Relaxed structures: P4/nmm LaOF(001) on Fm-3m BaSe(100)

5 cells of LaOF(001) on 4 of BaSe(100), with [2-10] along [011]; the film is strained by +3.0% and +3.0% in the plane and −2.1% along its normal. The learned potential PET-MAD placed the film on the substrate, for up to three pairs of terminations. DFT then relaxed up to 6 Å on each side of the interface, with the rest of the substrate held and the rest of the film rigid, and the same atoms of each slab alone.

The interface (24 Ba, 40 F, 40 La, 40 O and 24 Se atoms), relaxed in r2SCAN+rVV10:
168
Lattice="9.3468 0 0 0 9.3468 0 0 0 56" pbc="T T F"
Se 0.002 0.005 7.492
Se 4.675 0.005 7.492
Ba 2.339 2.341 7.514
Ba 7.012 2.341 7.514
Se 0.002 4.679 7.492
Se 4.675 4.679 7.492
Ba 2.339 7.014 7.514
Ba 7.012 7.014 7.514
Ba 0.003 0.005 10.744
Ba 4.677 0.005 10.744
Se 2.338 2.343 10.75
Se 7.012 2.343 10.75
Ba 0.003 4.679 10.744
Ba 4.677 4.679 10.744
Se 2.338 7.017 10.75
Se 7.012 7.017 10.75
Se 0 0 14.065
Se 4.673 0 14.065
Ba 2.337 2.337 14.065
Ba 7.01 2.337 14.065
Se 0 4.673 14.065
Se 4.673 4.673 14.065
Ba 2.337 7.01 14.065
Ba 7.01 7.01 14.065
Ba 0 0 17.369
Ba 4.673 0 17.369
Se 2.337 2.337 17.369
Se 7.01 2.337 17.369
Ba 0 4.673 17.369
Ba 4.673 4.673 17.369
Se 2.337 7.01 17.369
Se 7.01 7.01 17.369
Se 4.64 4.695 20.611
Se 4.677 9.337 20.627
Se 9.306 9.341 20.642
Ba 2.328 2.328 20.706
Ba 6.987 2.36 20.677
Se 0.002 4.683 20.703
Ba 2.318 7.024 20.693
Ba 6.995 6.993 20.704
Ba 4.654 0.037 23.897
Se 6.89 2.418 23.928
Ba 4.633 4.726 23.858
Ba 9.245 9.334 23.876
Ba 0.059 4.577 24.04
Se 2.361 7.111 24.038
Se 2.361 2.257 24.127
Se 6.924 6.969 24.375
F 9.252 2.961 26.28
F 4.165 4.811 26.344
F 0.587 5.72 26.299
F 8.5 9.246 26.286
F 4.803 0.51 26.404
La 4.521 2.742 27.627
La 2.6 6.401 27.561
La 6.501 8.501 27.6
La 0.686 1.075 27.692
La 8.363 4.647 27.748
O 4.532 7.449 28.699
O 1.713 8.392 28.707
O 2.684 1.867 28.776
O 6.36 3.729 28.766
O 7.359 6.592 28.786
O 8.271 0.062 28.948
O 5.506 0.928 28.932
O 3.554 4.647 28.92
O 9.202 2.823 29.006
O 0.82 5.588 28.965
La 5.443 5.63 29.986
La 3.598 9.286 29.962
La 9.227 7.506 30.064
La 7.296 1.877 30.159
La 1.766 3.744 30.166
F 8.271 0.004 31.7
F 5.467 0.94 31.701
F 2.663 1.874 31.7
F 9.205 2.809 31.701
F 6.402 3.743 31.7
F 3.597 4.678 31.701
F 0.793 5.612 31.7
F 7.336 6.548 31.701
F 4.532 7.482 31.7
F 1.728 8.417 31.701
La 0.794 0.94 33.322
La 4.532 2.809 33.322
La 8.271 4.679 33.322
La 2.663 6.548 33.322
La 6.402 8.418 33.322
O 8.271 0.004 34.539
O 5.467 0.939 34.539
O 2.662 1.874 34.539
O 9.206 2.808 34.539
O 6.401 3.743 34.539
O 3.598 4.678 34.539
O 0.793 5.613 34.539
O 7.336 6.547 34.539
O 4.532 7.482 34.539
O 1.728 8.416 34.539
La 3.598 0.005 35.755
La 7.337 1.875 35.755
La 1.728 3.744 35.755
La 5.467 5.614 35.755
La 9.206 7.483 35.755
F 8.271 0.004 37.377
F 5.467 0.94 37.378
F 2.663 1.874 37.377
F 9.205 2.809 37.378
F 6.402 3.743 37.377
F 3.597 4.678 37.378
F 0.793 5.612 37.377
F 7.336 6.548 37.378
F 4.532 7.482 37.377
F 1.728 8.417 37.378
La 0.794 0.94 38.999
La 4.532 2.809 38.999
La 8.271 4.679 38.999
La 2.663 6.548 38.999
La 6.402 8.418 38.999
O 8.271 0.004 40.216
O 5.467 0.939 40.216
O 2.662 1.874 40.216
O 9.206 2.808 40.216
O 6.401 3.743 40.216
O 3.598 4.678 40.216
O 0.793 5.613 40.216
O 7.336 6.547 40.216
O 4.532 7.482 40.216
O 1.728 8.416 40.216
La 3.598 0.005 41.433
La 7.337 1.875 41.433
La 1.728 3.744 41.433
La 5.467 5.614 41.433
La 9.206 7.483 41.433
F 8.271 0.004 43.055
F 5.467 0.94 43.055
F 2.663 1.874 43.055
F 9.205 2.809 43.055
F 6.402 3.743 43.055
F 3.597 4.678 43.055
F 0.793 5.612 43.055
F 7.336 6.548 43.055
F 4.532 7.482 43.055
F 1.728 8.417 43.055
La 0.79 0.941 44.699
La 4.529 2.81 44.699
La 8.268 4.679 44.699
La 2.659 6.549 44.699
La 6.398 8.418 44.699
O 8.273 0.006 45.787
O 2.664 1.875 45.787
O 6.403 3.745 45.787
O 0.795 5.614 45.787
O 4.534 7.484 45.787
O 5.471 0.939 46.059
O 9.21 2.808 46.059
O 3.602 4.677 46.059
O 7.34 6.547 46.059
O 1.732 8.416 46.059
La 3.604 0.004 47.152
La 7.343 1.873 47.152
La 1.735 3.743 47.152
La 5.473 5.612 47.152
La 9.212 7.481 47.152
F 8.31 0.026 48.498
F 2.702 1.896 48.498
F 6.441 3.765 48.498
F 0.833 5.634 48.498
F 4.572 7.504 48.498

The strained slab of P4/nmm LaOF(001) alone (40 F, 40 La and 40 O atoms), relaxed in r2SCAN+rVV10:
120
Lattice="9.3468 0 0 0 9.3468 0 0 0 35.84" pbc="T T F"
F 5.072 0.86 6.843
F 9.184 2.812 6.809
F 3.931 4.759 6.844
F 0.677 5.873 6.835
F 8.322 9.102 6.833
La 0.547 0.986 8.185
La 4.501 2.808 8.187
La 8.458 4.63 8.186
La 2.589 6.327 8.182
La 6.414 8.634 8.179
O 4.502 7.481 9.245
O 2.618 1.851 9.264
O 6.386 3.764 9.263
O 7.364 6.595 9.271
O 1.64 8.367 9.272
O 8.193 0.085 9.518
O 5.44 0.964 9.523
O 9.175 2.807 9.522
O 3.563 4.65 9.524
O 0.81 5.529 9.52
La 5.485 5.656 10.515
La 3.518 9.306 10.515
La 9.175 7.481 10.598
La 7.268 1.924 10.712
La 1.735 3.69 10.712
F 8.239 0.002 12.246
F 5.435 0.937 12.247
F 2.631 1.871 12.246
F 9.174 2.807 12.247
F 6.37 3.74 12.246
F 3.565 4.676 12.247
F 0.762 5.61 12.246
F 7.304 6.545 12.247
F 4.5 7.479 12.246
F 1.696 8.415 12.247
La 0.762 0.938 13.868
La 4.501 2.807 13.868
La 8.239 4.676 13.868
La 2.631 6.546 13.868
La 6.37 8.415 13.868
O 8.239 0.002 15.085
O 5.435 0.936 15.085
O 2.631 1.871 15.085
O 9.174 2.806 15.085
O 6.369 3.741 15.085
O 3.566 4.675 15.085
O 0.761 5.61 15.085
O 7.304 6.545 15.085
O 4.5 7.479 15.085
O 1.696 8.414 15.085
La 3.566 0.003 16.302
La 7.305 1.872 16.302
La 1.697 3.742 16.302
La 5.436 5.611 16.302
La 9.174 7.48 16.302
F 8.239 0.002 17.924
F 5.435 0.937 17.924
F 2.631 1.871 17.924
F 9.174 2.807 17.924
F 6.37 3.74 17.924
F 3.565 4.676 17.924
F 0.762 5.61 17.924
F 7.304 6.545 17.924
F 4.5 7.479 17.924
F 1.696 8.415 17.924
La 0.762 0.938 19.545
La 4.501 2.807 19.545
La 8.239 4.676 19.545
La 2.631 6.546 19.545
La 6.37 8.415 19.545
O 8.239 0.002 20.762
O 5.435 0.936 20.762
O 2.631 1.871 20.762
O 9.174 2.806 20.762
O 6.369 3.741 20.762
O 3.566 4.675 20.762
O 0.761 5.61 20.762
O 7.304 6.545 20.762
O 4.5 7.479 20.762
O 1.696 8.414 20.762
La 3.566 0.003 21.979
La 7.305 1.872 21.979
La 1.697 3.742 21.979
La 5.436 5.611 21.979
La 9.174 7.48 21.979
F 8.239 0.002 23.601
F 5.435 0.937 23.602
F 2.631 1.871 23.601
F 9.174 2.807 23.602
F 6.37 3.74 23.601
F 3.565 4.676 23.602
F 0.762 5.61 23.601
F 7.304 6.545 23.602
F 4.5 7.479 23.601
F 1.696 8.415 23.602
La 0.758 0.938 25.245
La 4.497 2.807 25.245
La 8.236 4.677 25.245
La 2.628 6.546 25.245
La 6.366 8.415 25.245
O 8.241 0.004 26.333
O 2.633 1.873 26.333
O 6.372 3.742 26.333
O 0.763 5.612 26.333
O 4.502 7.481 26.333
O 5.439 0.936 26.605
O 9.178 2.805 26.605
O 3.57 4.675 26.605
O 7.309 6.544 26.605
O 1.7 8.414 26.605
La 3.572 0.001 27.699
La 7.311 1.871 27.699
La 1.703 3.74 27.699
La 5.442 5.609 27.699
La 9.181 7.479 27.699
F 8.279 0.024 29.044
F 2.671 1.893 29.044
F 6.409 3.762 29.044
F 0.801 5.632 29.044
F 4.54 7.501 29.044
